Hexagonal Y4As2Te3 from first principles

This crystal was built from Y4As2Se3 (P-6m2; itself a randomly generated crystal) by replacing Se by Te.

We optimised the atoms and lattice with plane-wave PBEsol in GPAW, keeping the symmetry. For comparison we relaxed it with the machine-learned potential PET-MAD-S 1.6+D3(BJ), r2SCAN (GPAW) and LDA (VASP).

Computing times, on virtual CPUs of a shared server
Method | k-points | One run
PBEsol (GPAW) | 4×4×7 | 3.8 min on 2 CPUs
LDA (VASP) | 4×4×7 | not given
r2SCAN (GPAW) | 4×4×7 | 7.1 min on 4 CPUs
r2SCANh (VASP) | 2×2×4 | not given
PET-MAD-S 1.6+D3(BJ) | n/a | under 1 s on 1 CPU
One run is the wall time to compute the 9-atom cell from scratch, at fixed geometry with those k-points, plus any analysis of its bands, orbitals and charges, which differs between methods.

A machine-learned potential finds that this structure, once disturbed, distorts and gains at least 272 meV per atom.

The crystal is hexagonal (P-6m2). Its primitive cell in extended XYZ format, in Å:
9
Lattice="8.951 0 0 -4.4755 7.7518 0 0 0 3.9047" pbc="T T T"
As 0 0 0
As 4.476 2.584 0
Te -1.883 6.255 1.952
Te 1.883 6.255 1.952
Te 0 2.994 1.952
Y 4.476 5.008 1.952
Y 0 5.168 0
Y 2.376 1.372 1.952
Y 6.575 1.372 1.952

Property | Method and value
Formation energy (eV/atom) | PBEsol gives −0.972, PET-MAD-S 1.6+D3(BJ) gives −1.179, LDA gives −0.974
Volume per atom (Å³) | PBEsol gives 30.10, PET-MAD-S 1.6+D3(BJ) gives 31.84, r2SCAN gives 31.76, LDA gives 29.48
Highest TO phonon at Γ (cm⁻¹) | PBEsol gives 217, PET-MAD-S 1.6+D3(BJ) gives 226, r2SCAN gives 220

It has no band gap in PBEsol.

At 0 K, PBEsol finds it unstable against strain.